Relaxed structures: amorphous Al0.8Sr0.2O1.4 on 4H-SiC

The learned potential PET-MAD made the insulator by melting and quenching. DFT then relaxed each cell, the stacks only partly.

A periodic stack with two interfaces, and hydrogen caps where the channel is cut (Al36C120H24O75Si120Sr9), relaxed in r2SCAN:
384
Lattice="9.2284 5.328 0 -9.2284 5.328 0 0 0 47.4046" pbc="T T T"
Si 3.063 5.257 -0.005
Si 6.135 5.324 0.004
Si -4.597 7.951 0.04
Si 4.568 7.956 -0.001
Si 1.529 2.658 0.066
Si -6.15 5.335 0.119
Si 9.206 5.315 0.087
C -0.036 1.771 0.588
C -4.627 4.412 0.647
C -1.537 4.43 0.574
C 4.621 4.415 0.63
C -3.062 7.054 0.571
C -0.006 7.09 0.569
C 3.038 7.063 0.575
C 6.123 7.092 0.632
C -1.552 9.752 0.644
C 3.075 1.776 0.691
C 1.52 4.427 0.652
C 1.521 9.767 0.668
Si -0.011 1.779 2.514
Si 3.078 1.78 2.546
Si -4.61 4.434 2.522
Si -1.536 4.441 2.481
Si 1.533 4.442 2.515
Si 4.615 4.436 2.515
Si -3.069 7.09 2.493
Si -0.001 7.097 2.482
Si 3.067 7.093 2.497
Si 6.148 7.103 2.512
Si -1.541 9.763 2.523
Si 1.532 9.764 2.542
C -1.538 0.888 3.142
C 1.538 0.888 3.142
C -6.152 3.552 3.142
C -3.076 3.552 3.142
C 0 3.552 3.142
C 3.076 3.552 3.142
C 6.152 3.552 3.142
C -4.614 6.216 3.142
C -1.538 6.216 3.142
C 1.538 6.216 3.142
C 4.614 6.216 3.142
C 0 8.88 3.142
Si -1.538 0.888 5.036
Si 1.538 0.888 5.036
Si -6.152 3.552 5.036
Si -3.076 3.552 5.036
Si 0 3.552 5.036
Si 3.076 3.552 5.036
Si 6.152 3.552 5.036
Si -4.614 6.216 5.036
Si -1.538 6.216 5.036
Si 1.538 6.216 5.036
Si 4.614 6.216 5.036
Si 0 8.88 5.036
C -3.076 1.776 5.666
C 0 1.776 5.666
C 3.076 1.776 5.666
C -7.69 4.44 5.666
C -4.614 4.44 5.666
C -1.538 4.44 5.666
C 1.538 4.44 5.666
C 4.614 4.44 5.666
C 7.69 4.44 5.666
C -3.076 7.104 5.666
C 0 7.104 5.666
C 3.076 7.104 5.666
Si -3.076 1.776 7.554
Si 0 1.776 7.554
Si 3.076 1.776 7.554
Si -7.69 4.44 7.554
Si -4.614 4.44 7.554
Si -1.538 4.44 7.554
Si 1.538 4.44 7.554
Si 4.614 4.44 7.554
Si 7.69 4.44 7.554
Si -3.076 7.104 7.554
Si 0 7.104 7.554
Si 3.076 7.104 7.554
C 0 0 8.178
C -4.614 2.664 8.178
C -1.538 2.664 8.178
C 1.538 2.664 8.178
C 4.614 2.664 8.178
C -6.152 5.328 8.178
C -3.076 5.328 8.178
C 0 5.328 8.178
C 3.076 5.328 8.178
C 6.152 5.328 8.178
C -1.538 7.992 8.178
C 1.538 7.992 8.178
Si 0 0 10.071
Si -4.614 2.664 10.071
Si -1.538 2.664 10.071
Si 1.538 2.664 10.071
Si 4.614 2.664 10.071
Si -6.152 5.328 10.071
Si -3.076 5.328 10.071
Si 0 5.328 10.071
Si 3.076 5.328 10.071
Si 6.152 5.328 10.071
Si -1.538 7.992 10.071
Si 1.538 7.992 10.071
C -3.076 1.776 10.702
C 0 1.776 10.702
C 3.076 1.776 10.702
C -7.69 4.44 10.702
C -4.614 4.44 10.702
C -1.538 4.44 10.702
C 1.538 4.44 10.702
C 4.614 4.44 10.702
C 7.69 4.44 10.702
C -3.076 7.104 10.702
C 0 7.104 10.702
C 3.076 7.104 10.702
H -3.076 1.776 11.772
H 0 1.776 11.772
H 3.076 1.776 11.772
H -7.69 4.44 11.772
H -4.614 4.44 11.772
H -1.538 4.44 11.772
H 1.538 4.44 11.772
H 4.614 4.44 11.772
H 7.69 4.44 11.772
H -3.076 7.104 11.772
H 0 7.104 11.772
H 3.076 7.104 11.772
H -3.076 1.776 15.632
H 0 1.776 15.632
H 3.076 1.776 15.632
H -7.69 4.44 15.632
H -4.614 4.44 15.632
H -1.538 4.44 15.632
H 1.538 4.44 15.632
H 4.614 4.44 15.632
H 7.69 4.44 15.632
H -3.076 7.104 15.632
H 0 7.104 15.632
H 3.076 7.104 15.632
C -3.076 1.776 16.702
C 0 1.776 16.702
C 3.076 1.776 16.702
C -7.69 4.44 16.702
C -4.614 4.44 16.702
C -1.538 4.44 16.702
C 1.538 4.44 16.702
C 4.614 4.44 16.702
C 7.69 4.44 16.702
C -3.076 7.104 16.702
C 0 7.104 16.702
C 3.076 7.104 16.702
Si 0 0 17.333
Si -4.614 2.664 17.333
Si -1.538 2.664 17.333
Si 1.538 2.664 17.333
Si 4.614 2.664 17.333
Si -6.152 5.328 17.333
Si -3.076 5.328 17.333
Si 0 5.328 17.333
Si 3.076 5.328 17.333
Si 6.152 5.328 17.333
Si -1.538 7.992 17.333
Si 1.538 7.992 17.333
C 0 0 19.227
C -4.614 2.664 19.227
C -1.538 2.664 19.227
C 1.538 2.664 19.227
C 4.614 2.664 19.227
C -6.152 5.328 19.227
C -3.076 5.328 19.227
C 0 5.328 19.227
C 3.076 5.328 19.227
C 6.152 5.328 19.227
C -1.538 7.992 19.227
C 1.538 7.992 19.227
Si -3.076 1.776 19.85
Si 0 1.776 19.85
Si 3.076 1.776 19.85
Si -7.69 4.44 19.85
Si -4.614 4.44 19.85
Si -1.538 4.44 19.85
Si 1.538 4.44 19.85
Si 4.614 4.44 19.85
Si 7.69 4.44 19.85
Si -3.076 7.104 19.85
Si 0 7.104 19.85
Si 3.076 7.104 19.85
C -3.076 1.776 21.738
C 0 1.776 21.738
C 3.076 1.776 21.738
C -7.69 4.44 21.738
C -4.614 4.44 21.738
C -1.538 4.44 21.738
C 1.538 4.44 21.738
C 4.614 4.44 21.738
C 7.69 4.44 21.738
C -3.076 7.104 21.738
C 0 7.104 21.738
C 3.076 7.104 21.738
Si -1.538 0.888 22.369
Si 1.538 0.888 22.369
Si -6.152 3.552 22.369
Si -3.076 3.552 22.369
Si 0 3.552 22.369
Si 3.076 3.552 22.369
Si 6.152 3.552 22.369
Si -4.614 6.216 22.369
Si -1.538 6.216 22.369
Si 1.538 6.216 22.369
Si 4.614 6.216 22.369
Si 0 8.88 22.369
C -1.538 0.888 24.262
C 1.538 0.888 24.262
C -6.152 3.552 24.262
C -3.076 3.552 24.262
C 0 3.552 24.262
C 3.076 3.552 24.262
C 6.152 3.552 24.262
C -4.614 6.216 24.262
C -1.538 6.216 24.262
C 1.538 6.216 24.262
C 4.614 6.216 24.262
C 0 8.88 24.262
Si -3.076 1.776 24.896
Si -0.002 1.781 24.889
Si -7.676 4.435 24.9
Si -4.612 4.443 24.88
Si -1.536 4.436 24.898
Si 1.535 4.439 24.868
Si 4.62 4.435 24.92
Si 7.696 4.446 24.892
Si -6.149 7.105 24.898
Si -3.081 7.118 24.876
Si 0.005 7.109 24.872
Si 3.072 7.101 24.916
C 1.53 4.442 26.728
C 0.008 7.126 26.728
C -3.076 1.79 26.777
C 0.003 1.796 26.772
C 3.082 1.787 26.812
C -7.636 4.436 26.795
C -1.527 4.449 26.818
C -4.587 4.467 26.767
C 7.724 4.468 26.779
C 3.069 7.101 26.828
C -3.078 7.155 26.754
C 4.633 4.436 26.853
Si -3.046 5.399 27.323
Si 0.021 5.371 27.343
Si -1.509 8.017 27.344
Si -4.614 2.675 27.393
Si 1.528 2.686 27.361
Si -9.166 5.345 27.373
Si -6.111 5.342 27.414
Si 3.054 5.306 27.41
Si 6.188 5.353 27.424
Si -1.539 2.654 27.455
Si -4.614 7.984 27.496
Si 1.516 7.994 27.474
O 1.631 2.771 29.035
O -4.626 2.876 29.012
O 2.883 5.104 29.012
O -8.985 5.427 28.961
O 0.165 5.459 28.978
O -3.157 5.586 28.988
O -1.522 7.922 28.967
O -1.559 2.551 29.083
O 6.263 5.433 29.058
O -5.87 5.451 29.128
O 1.312 8.001 29.084
O -4.642 7.804 29.207
Al -4.359 4.438 29.686
Al 1.392 4.551 29.941
Al 2.783 1.816 30.046
Al -2.718 7.197 30.008
Al -2.026 1.208 30.117
Al 0.286 7.026 30.256
Al 0.56 10.171 30.539
Sr 4.488 5.11 30.745
O -1.389 6.302 30.954
O 0.062 3.832 31.145
O -3.392 4.3 31.133
O 1.548 5.971 31.13
O 8.219 5.495 31.155
O -7.329 5.916 31.203
O -2.991 8.421 31.323
O 0.052 8.577 31.274
O 2.725 3.189 31.351
Al -1.551 4.624 31.403
O 6.034 6.908 31.365
Al -1.511 9.27 31.868
Al -3.428 2.926 32.413
Al 1.273 3.601 32.397
O -1.927 3.931 32.99
Al -7.286 5.974 33.008
O -5.028 3.171 33.096
Sr 4.708 2.778 33.275
Sr 2.469 6.746 33.323
O 4.46 5.205 33.369
O 1.207 2.184 33.525
O 7.24 4.368 33.521
O 1.124 9.917 33.603
O -5.651 5.93 33.748
O 1.294 4.66 33.825
Al 5.979 5.598 34.13
O -2.855 1.951 34.202
Al -5.19 4.331 34.358
Al -2.095 3.449 34.665
O -2.578 7.334 34.841
Al 1.029 3.304 34.955
O -3.53 4.55 35.143
Al -1.876 8.934 35.141
Al 1.148 9.753 35.304
O 2.821 9.014 35.544
O -0.612 3.656 35.557
O 6.099 4.71 35.71
Al -3.359 6.169 35.83
O -0.269 8.813 35.877
O 2.323 3.138 36.137
Sr -0.162 6.114 36.185
O -7.921 5.85 36.296
O 2.106 6.471 36.432
O -4.859 6.568 36.777
Al 2.574 1.577 36.884
Sr 4.058 4.974 37.037
Al 2.881 7.919 36.979
O -2.383 6.118 37.319
O 4.482 7.38 37.431
Al -3.847 6.072 38.232
Sr -8.929 5.172 38.438
O 2.224 8.831 38.389
O 2.271 1.457 38.634
O -4.32 4.466 38.618
Al -3.745 2.727 38.662
O -2.324 1.85 38.981
O 5.334 4.7 39.343
Al -5.791 3.936 39.551
O -4.289 7.013 39.628
Al 6.524 5.866 40.042
Al -6.076 6.799 40.102
O -4.675 2.752 40.255
Al 5.086 3.32 40.348
O 8.04 5.048 40.38
O -6.402 5.116 40.772
O 3.373 3.038 40.921
O 5.91 6.363 41.693
O -2.974 8.809 41.663
O 0.414 8.659 41.838
Al -1.149 9.343 41.785
Al 4.848 7.814 42.024
Al 1.994 9.304 42.151
Al 2.85 3.864 42.435
O 3.153 8.035 42.437
O 1.35 4.63 42.668
Al 5.799 4.933 42.746
O 4.129 4.916 43.058
O -3.484 3.422 43.262
O 7.484 4.713 43.386
O -7.292 4.991 43.523
O 2.994 2.575 43.589
Sr -4.854 5.98 44.075
Sr 2.016 6.479 44.091
Sr -0.008 3.42 44.165
Al -3.274 3.353 45.004
Al 3.122 3.34 45.15
Al 7.652 4.462 45.131
Al -7.635 4.594 45.151
O -1.769 2.692 45.71
O -3.221 5.032 45.694
O 0.136 5.288 45.672
O -1.538 8.165 45.725
O 1.54 8.256 45.743
O 1.617 2.678 45.838
O 3.091 5.011 45.763
O 6.286 5.299 45.778
O -4.693 7.885 45.806
O 4.587 7.946 45.772
O -0.014 10.529 45.757
O -6.263 5.352 45.896
Si -3.096 5.265 47.343
Si 0.018 5.31 47.28
Si -1.595 2.658 47.372
Si -1.538 7.973 47.352
Si 1.515 8.001 47.388

A periodic stack with two interfaces, and hydrogen caps where the channel is cut (Al36C120H24O75Si120Sr9), relaxed in r2SCAN:
384
Lattice="9.2284 5.328 0 -9.2284 5.328 0 0 0 46.0164" pbc="T T T"
Si 1.588 2.622 0.007
Si -4.602 2.698 0.002
Si 4.654 2.716 0.045
Si -9.18 5.328 0.028
Si 3.14 5.34 -0.002
Si 6.173 5.338 0.035
Si -1.493 2.664 0.056
Si -3.082 5.339 0.051
C -3.051 1.79 0.611
C -4.601 4.447 0.647
C -1.524 4.437 0.61
C 1.583 4.428 0.57
C -6.095 7.112 0.64
C 0.028 7.069 0.573
C 3.113 7.101 0.649
C 1.562 9.736 0.585
C -1.507 9.756 0.579
C 0.028 1.77 0.671
C 4.65 4.465 0.661
C -3.051 7.119 0.658
Si -3.074 1.779 2.517
Si 0.005 1.774 2.534
Si -4.616 4.441 2.522
Si -1.535 4.439 2.513
Si 1.547 4.439 2.49
Si 4.619 4.445 2.535
Si -6.139 7.105 2.516
Si -3.073 7.106 2.527
Si 0.005 7.095 2.489
Si 3.081 7.104 2.517
Si -1.532 9.762 2.504
Si 1.542 9.758 2.497
C -1.538 0.888 3.142
C 1.538 0.888 3.142
C -6.152 3.552 3.142
C -3.076 3.552 3.142
C 0 3.552 3.142
C 3.076 3.552 3.142
C 6.152 3.552 3.142
C -4.614 6.216 3.142
C -1.538 6.216 3.142
C 1.538 6.216 3.142
C 4.614 6.216 3.142
C 0 8.88 3.142
Si -1.538 0.888 5.036
Si 1.538 0.888 5.036
Si -6.152 3.552 5.036
Si -3.076 3.552 5.036
Si 0 3.552 5.036
Si 3.076 3.552 5.036
Si 6.152 3.552 5.036
Si -4.614 6.216 5.036
Si -1.538 6.216 5.036
Si 1.538 6.216 5.036
Si 4.614 6.216 5.036
Si 0 8.88 5.036
C -3.076 1.776 5.666
C 0 1.776 5.666
C 3.076 1.776 5.666
C -7.69 4.44 5.666
C -4.614 4.44 5.666
C -1.538 4.44 5.666
C 1.538 4.44 5.666
C 4.614 4.44 5.666
C 7.69 4.44 5.666
C -3.076 7.104 5.666
C 0 7.104 5.666
C 3.076 7.104 5.666
Si -3.076 1.776 7.554
Si 0 1.776 7.554
Si 3.076 1.776 7.554
Si -7.69 4.44 7.554
Si -4.614 4.44 7.554
Si -1.538 4.44 7.554
Si 1.538 4.44 7.554
Si 4.614 4.44 7.554
Si 7.69 4.44 7.554
Si -3.076 7.104 7.554
Si 0 7.104 7.554
Si 3.076 7.104 7.554
C 0 0 8.178
C -4.614 2.664 8.178
C -1.538 2.664 8.178
C 1.538 2.664 8.178
C 4.614 2.664 8.178
C -6.152 5.328 8.178
C -3.076 5.328 8.178
C 0 5.328 8.178
C 3.076 5.328 8.178
C 6.152 5.328 8.178
C -1.538 7.992 8.178
C 1.538 7.992 8.178
Si 0 0 10.071
Si -4.614 2.664 10.071
Si -1.538 2.664 10.071
Si 1.538 2.664 10.071
Si 4.614 2.664 10.071
Si -6.152 5.328 10.071
Si -3.076 5.328 10.071
Si 0 5.328 10.071
Si 3.076 5.328 10.071
Si 6.152 5.328 10.071
Si -1.538 7.992 10.071
Si 1.538 7.992 10.071
C -3.076 1.776 10.702
C 0 1.776 10.702
C 3.076 1.776 10.702
C -7.69 4.44 10.702
C -4.614 4.44 10.702
C -1.538 4.44 10.702
C 1.538 4.44 10.702
C 4.614 4.44 10.702
C 7.69 4.44 10.702
C -3.076 7.104 10.702
C 0 7.104 10.702
C 3.076 7.104 10.702
H -3.076 1.776 11.772
H 0 1.776 11.772
H 3.076 1.776 11.772
H -7.69 4.44 11.772
H -4.614 4.44 11.772
H -1.538 4.44 11.772
H 1.538 4.44 11.772
H 4.614 4.44 11.772
H 7.69 4.44 11.772
H -3.076 7.104 11.772
H 0 7.104 11.772
H 3.076 7.104 11.772
H -3.076 1.776 15.632
H 0 1.776 15.632
H 3.076 1.776 15.632
H -7.69 4.44 15.632
H -4.614 4.44 15.632
H -1.538 4.44 15.632
H 1.538 4.44 15.632
H 4.614 4.44 15.632
H 7.69 4.44 15.632
H -3.076 7.104 15.632
H 0 7.104 15.632
H 3.076 7.104 15.632
C -3.076 1.776 16.702
C 0 1.776 16.702
C 3.076 1.776 16.702
C -7.69 4.44 16.702
C -4.614 4.44 16.702
C -1.538 4.44 16.702
C 1.538 4.44 16.702
C 4.614 4.44 16.702
C 7.69 4.44 16.702
C -3.076 7.104 16.702
C 0 7.104 16.702
C 3.076 7.104 16.702
Si 0 0 17.333
Si -4.614 2.664 17.333
Si -1.538 2.664 17.333
Si 1.538 2.664 17.333
Si 4.614 2.664 17.333
Si -6.152 5.328 17.333
Si -3.076 5.328 17.333
Si 0 5.328 17.333
Si 3.076 5.328 17.333
Si 6.152 5.328 17.333
Si -1.538 7.992 17.333
Si 1.538 7.992 17.333
C 0 0 19.227
C -4.614 2.664 19.227
C -1.538 2.664 19.227
C 1.538 2.664 19.227
C 4.614 2.664 19.227
C -6.152 5.328 19.227
C -3.076 5.328 19.227
C 0 5.328 19.227
C 3.076 5.328 19.227
C 6.152 5.328 19.227
C -1.538 7.992 19.227
C 1.538 7.992 19.227
Si -3.076 1.776 19.85
Si 0 1.776 19.85
Si 3.076 1.776 19.85
Si -7.69 4.44 19.85
Si -4.614 4.44 19.85
Si -1.538 4.44 19.85
Si 1.538 4.44 19.85
Si 4.614 4.44 19.85
Si 7.69 4.44 19.85
Si -3.076 7.104 19.85
Si 0 7.104 19.85
Si 3.076 7.104 19.85
C -3.076 1.776 21.738
C 0 1.776 21.738
C 3.076 1.776 21.738
C -7.69 4.44 21.738
C -4.614 4.44 21.738
C -1.538 4.44 21.738
C 1.538 4.44 21.738
C 4.614 4.44 21.738
C 7.69 4.44 21.738
C -3.076 7.104 21.738
C 0 7.104 21.738
C 3.076 7.104 21.738
Si -1.538 0.888 22.369
Si 1.538 0.888 22.369
Si -6.152 3.552 22.369
Si -3.076 3.552 22.369
Si 0 3.552 22.369
Si 3.076 3.552 22.369
Si 6.152 3.552 22.369
Si -4.614 6.216 22.369
Si -1.538 6.216 22.369
Si 1.538 6.216 22.369
Si 4.614 6.216 22.369
Si 0 8.88 22.369
C -1.538 0.888 24.262
C 1.538 0.888 24.262
C -6.152 3.552 24.262
C -3.076 3.552 24.262
C 0 3.552 24.262
C 3.076 3.552 24.262
C 6.152 3.552 24.262
C -4.614 6.216 24.262
C -1.538 6.216 24.262
C 1.538 6.216 24.262
C 4.614 6.216 24.262
C 0 8.88 24.262
Si -4.611 4.437 24.847
Si -0.007 1.768 24.918
Si 3.075 1.774 24.872
Si -1.541 4.434 24.876
Si 1.544 4.442 24.905
Si 4.609 4.436 24.946
Si 7.686 4.441 24.942
Si -3.088 7.11 24.898
Si -0.012 7.112 24.881
Si 3.065 7.102 24.88
Si 6.156 7.099 24.883
Si 1.526 9.769 24.864
C 3.047 1.758 26.733
C -4.622 4.424 26.703
C -1.556 4.428 26.738
C 1.499 9.77 26.712
C -0.032 1.76 26.838
C 1.537 4.448 26.824
C -3.132 7.113 26.777
C -0.047 7.124 26.757
C 3.028 7.117 26.766
C 6.134 7.097 26.767
C 4.582 4.435 26.925
C 7.663 4.449 26.892
Si -6.171 5.276 27.276
Si -3.114 5.316 27.35
Si -0.028 5.34 27.33
Si 1.466 8.034 27.339
Si 4.59 8 27.271
Si 1.519 2.646 27.373
Si -1.569 2.674 27.419
Si 3.038 5.378 27.52
Si 6.13 5.356 27.511
Si -4.683 7.935 27.474
Si -1.602 7.982 27.456
Si 0.021 10.622 27.534
O -6.138 5.232 28.884
O -0.137 5.409 28.947
O 4.568 7.919 28.946
O 1.627 2.547 29.013
O -3.052 5.332 28.956
O 1.522 8.121 29.001
O -1.721 2.654 29.081
O -4.931 7.765 29.142
O -1.687 7.785 29.089
O 0.215 10.473 29.131
O 6.063 5.595 29.177
O 3.017 5.685 29.173
Al -1.634 6.102 29.616
Al -6.384 6.753 29.647
Al 2.982 7.408 29.679
Al -3.183 1.968 29.804
Al 1.146 9.601 30.43
Sr 0.175 3.662 30.589
Sr 5.124 3.952 30.861
O -7.194 5.948 31.037
O -1.458 5.357 31.141
O 2.834 8.471 31.067
O -3.719 2.236 31.438
O -0.044 9.074 31.677
O 2.764 3.182 32.032
Al -4.968 3.29 32.121
Al 1.854 1.684 32.399
Al -2.498 5.497 32.472
O 0.204 2.238 32.593
O -4.182 4.925 32.618
O -2.619 7.28 32.596
Al -1.196 8.378 32.77
O 4.496 5.173 33.134
Al 2.978 4.296 33.408
O -1.286 4.63 33.62
O -5.714 3.33 33.748
O 7.09 4.331 33.756
O 1.624 5.36 33.815
O -6.767 6.18 33.825
Al -0.709 2.897 33.905
Al 5.948 5.679 34.011
Al -5.377 5.019 34.073
O -0.426 7.492 34.147
O -2.053 1.782 34.304
Al -0.013 5.773 34.301
O 3.315 3.155 34.808
Sr -3.146 7.493 35.076
Sr -0.047 9.936 35.093
O 0.494 2.83 35.251
Al 2.034 1.769 35.414
Sr 2.937 7.093 35.43
O -4.555 5.524 35.506
O 5.255 6.171 35.645
Al -2.577 1.915 36.034
O -0.32 5.358 35.999
O -7.401 5.539 36.188
Al 3.463 3.787 36.447
O -2.804 3.603 36.486
Al 0.852 4.094 36.74
O 2.396 5.116 36.721
O 5.025 3.29 37.032
O 7.609 6.159 37.011
O 2.172 2.692 37.057
Al -1.612 4.795 37.138
O -5.899 3.573 37.199
Al -4.322 4.732 37.164
O -2.817 6.094 37.438
O 0.142 9.27 37.418
Al -7.423 4.567 37.727
O -0.373 3.938 38.038
Al 8.641 5.354 38.179
O -5.391 6.28 38.236
Al -3.931 7.259 38.219
Sr 5.478 5.269 38.494
Al 2.33 1.833 38.63
O 0.965 0.739 38.666
O -3.959 4.009 38.848
Al -5.447 3.161 38.916
O 3.9 6.843 39.475
O 2.282 9.252 39.48
O 7.594 5.307 39.562
O -3.672 8.251 39.59
O 2.219 3.038 39.813
Sr -0.647 2.749 40.248
Al 3.187 6.594 41.032
Al 7.793 4.757 41.22
Al 1.645 9.43 41.155
O 1.853 5.531 41.289
Al -3.946 8.219 41.278
O -0.063 8.989 41.33
Al 2.184 3.79 41.372
O -7.289 5.613 41.925
O 2.685 8.101 41.911
O -1.283 0.981 42.021
O 3.838 3.639 42.016
O 6.284 4.166 42.016
O -1.578 4.28 42.051
O -3.427 6.788 42.109
O 0.805 3.105 42.174
O 4.375 6.319 42.319
Sr -3.935 4.366 42.389
Sr -0.059 6.786 42.459
Al -0.44 3.719 43.232
Al 4.8 4.759 43.17
Al -7.537 6.196 43.517
Al 3.261 7.203 43.544
Al -1.505 0.88 43.685
Al -3.137 7.131 43.775
O -0.016 5.07 44.324
O 1.7 7.665 44.348
O -1.594 7.796 44.341
O 0.026 0.156 44.356
O 1.559 2.394 44.428
O -1.4 2.555 44.373
O -4.696 2.776 44.387
O 4.878 2.935 44.418
O -6.218 5.394 44.389
O 6.241 5.43 44.364
O -3.188 5.502 44.447
O 3.41 5.454 44.376
Si -6.121 5.334 46
Si 0.029 5.277 45.95
Si 1.582 7.928 45.965
Si -1.503 7.954 45.986
